Relaxed structures: R-3m RbYS2(10-14) on Amm2 BaTiO3(010)

2 cells of RbYS2(10-14) on 3 of BaTiO3(010), with [1-210] along [100]; the film is strained by −1.9% and −4.6% in the plane and +1.6% along its normal. The learned potential PET-MAD placed the film on the substrate, for up to three pairs of terminations. DFT then relaxed up to 6 Å on each side of the interface, with the rest of the substrate held and the rest of the film rigid, and the same atoms of each slab alone.

The interface (21 Ba, 63 O, 14 Rb, 28 S, 21 Ti and 14 Y atoms), relaxed in r2SCAN+rVV10:
161
Lattice="3.9716 0 0 0 17.0498 0 0 0 53.76" pbc="T T F"
O 1.984 1.417 6.684
O 1.984 7.101 6.684
O 1.984 12.784 6.684
Ba 0.003 0.006 7.744
Ba 0.003 5.689 7.744
Ba 0.003 11.373 7.744
O 3.967 3.015 7.841
O 3.967 8.698 7.841
O 3.967 14.382 7.841
Ti 1.995 2.628 7.927
Ti 1.995 8.311 7.927
Ti 1.995 13.994 7.927
O 1.982 4.432 9.227
O 1.982 10.115 9.227
O 1.982 15.799 9.227
O 1.986 1.513 9.347
O 1.986 7.196 9.347
O 1.986 12.879 9.347
O 3.968 0.065 10.677
Ba 0.003 2.854 10.726
Ti 1.992 5.599 10.673
O 3.968 5.748 10.677
Ba 0.003 8.537 10.726
Ti 1.992 11.283 10.673
O 3.968 11.431 10.677
Ba 0.003 14.221 10.726
Ti 1.992 16.966 10.673
O 1.986 1.513 12.137
O 1.986 4.354 12.09
O 1.986 7.196 12.137
O 1.986 10.038 12.09
O 1.986 12.879 12.137
O 1.986 15.721 12.09
Ba 0 0.008 13.53
Ti 1.986 2.783 13.53
O 0 2.919 13.53
Ba 0 5.691 13.53
Ti 1.986 8.466 13.53
O 0 8.603 13.53
Ba 0 11.374 13.53
Ti 1.986 14.149 13.53
O 0 14.286 13.53
O 1.986 1.513 14.925
O 1.986 7.196 14.925
O 1.986 12.879 14.925
O 1.986 4.354 14.971
O 1.986 10.038 14.971
O 1.986 15.721 14.971
O 0 0.078 16.365
Ba 0 2.849 16.365
Ti 1.986 5.625 16.365
O 0 5.761 16.365
Ba 0 8.532 16.365
Ti 1.986 11.308 16.365
O 0 11.444 16.365
Ba 0 14.216 16.365
Ti 1.986 16.991 16.365
O 1.986 1.513 17.805
O 1.986 4.354 17.759
O 1.986 7.196 17.805
O 1.986 10.038 17.759
O 1.986 12.879 17.805
O 1.986 15.721 17.759
Ba 0 0.008 19.199
Ti 1.986 2.783 19.199
O 0 2.919 19.199
Ba 0 5.691 19.199
Ti 1.986 8.466 19.199
O 0 8.603 19.199
Ba 0 11.374 19.199
Ti 1.986 14.149 19.199
O 0 14.286 19.199
O 1.991 1.53 20.597
O 1.989 7.209 20.578
O 1.994 12.882 20.561
O 1.995 4.334 20.717
O 1.998 10.029 20.658
O 1.989 15.731 20.664
Ba 3.957 8.543 21.924
O 0.028 0.11 22.046
Ti 1.902 11.347 22.033
O 0.048 11.442 22.001
Ba 3.962 14.239 21.991
Ti 1.934 16.994 22.042
Ba 3.957 2.882 22.074
Ti 1.925 5.581 22.136
O 0.038 5.749 22.088
O 2.003 12.916 23.293
O 2.008 7.163 23.435
O 1.987 1.551 23.482
O 2.017 10.205 23.529
O 1.996 15.823 23.487
O 2.004 4.448 23.617
Ti 1.948 8.551 24.587
O 0.032 8.729 24.6
Ti 1.973 14.022 24.719
O 0.016 14.298 24.692
Ti 1.957 2.643 24.91
O 0.031 3.057 25.017
Ba 3.966 17.012 24.965
Ba 3.955 5.951 25.148
Ba 3.968 11.387 25.179
O 1.99 12.795 25.968
O 1.998 1.38 26.188
O 2.025 7.806 26.188
S 0.02 15.571 27.758
S 0.028 6.541 28.328
Y 2.004 0.274 28.374
Y 2.014 8.354 28.352
S 0.026 10.324 28.442
Rb 2.009 4.222 28.568
Rb 2.008 13.031 28.586
S 0.02 1.978 28.847
S 2.007 16.94 31.139
S 2.01 8.456 31.157
Y 0.024 10.255 31.388
Rb 0.022 14.545 31.443
Y 0.021 1.725 31.506
Rb 0.023 6.012 31.539
S 2.009 12.091 31.714
S 2.007 3.564 31.777
S 0.023 1.607 34.234
S 0.023 10.132 34.234
Y 2.008 3.439 34.495
Rb 2.008 7.703 34.497
Y 2.008 11.964 34.495
Rb 2.008 16.227 34.497
S 0.021 5.273 34.761
S 0.021 13.798 34.761
S 2.009 3.356 37.268
S 2.009 11.881 37.268
Rb 0.023 0.927 37.531
Y 0.022 5.187 37.529
Rb 0.023 9.451 37.531
Y 0.022 13.712 37.529
S 2.007 7.022 37.795
S 2.007 15.547 37.795
S 0.023 5.105 40.302
S 0.023 13.63 40.302
Rb 2.008 2.675 40.565
Y 2.008 6.936 40.563
Rb 2.008 11.2 40.565
Y 2.008 15.461 40.563
S 0.021 0.246 40.83
S 0.021 8.771 40.83
S 2.008 6.837 43.343
S 2.008 15.362 43.343
Y 0.022 0.108 43.6
Y 0.022 8.633 43.6
Rb 0.024 4.449 43.664
Rb 0.024 12.974 43.664
S 2.006 1.985 43.758
S 2.006 10.51 43.758
S 0.022 0.12 46.377
Y 2.007 2.006 46.402
S 0.022 8.645 46.377
Y 2.007 10.531 46.402
S 0.022 3.702 46.909
S 0.022 12.227 46.909
Rb 2.011 6.216 47.072
Rb 2.011 14.741 47.072

The strained slab of R-3m RbYS2(10-14) alone (14 Rb, 28 S and 14 Y atoms), relaxed in r2SCAN+rVV10:
56
Lattice="3.9716 0 0 0 17.0498 0 0 0 33.6" pbc="T T F"
Rb 2.009 4.182 7.264
Rb 2.009 12.709 7.291
S 0.022 6.697 7.418
S 0.022 15.225 7.421
Y 2.007 8.397 7.933
Y 2.008 16.925 7.934
S 0.022 1.754 7.958
S 0.022 10.275 7.958
S 2.007 8.408 10.57
S 2.008 16.934 10.57
Y 0.021 1.761 10.737
Rb 0.022 5.944 10.688
Y 0.022 10.284 10.737
Rb 0.024 14.471 10.691
S 2.007 3.554 10.985
S 2.008 12.079 10.983
S 0.021 1.617 13.506
S 0.021 10.142 13.506
Y 2.006 3.449 13.767
Rb 2.007 7.713 13.769
Y 2.006 11.974 13.767
Rb 2.007 16.238 13.769
S 0.02 5.283 14.033
S 0.02 13.808 14.033
S 2.007 3.366 16.54
S 2.007 11.891 16.54
Rb 0.021 0.937 16.803
Y 0.02 5.198 16.801
Rb 0.021 9.462 16.803
Y 0.02 13.723 16.801
S 2.006 7.032 17.067
S 2.006 15.557 17.067
S 0.021 5.115 19.574
S 0.021 13.64 19.574
Rb 2.007 2.685 19.837
Y 2.006 6.947 19.835
Rb 2.007 11.21 19.837
Y 2.006 15.471 19.835
S 0.02 0.256 20.102
S 0.02 8.781 20.102
S 2.007 6.847 22.615
S 2.007 15.372 22.615
Y 0.02 0.118 22.872
Rb 0.023 4.459 22.936
Y 0.02 8.643 22.872
Rb 0.023 12.984 22.936
S 2.005 1.995 23.03
S 2.005 10.52 23.03
S 0.021 0.131 25.649
S 0.021 8.655 25.649
Y 2.006 2.016 25.674
Y 2.006 10.541 25.674
S 0.02 3.712 26.181
S 0.02 12.237 26.181
Rb 2.01 6.226 26.345
Rb 2.01 14.751 26.345
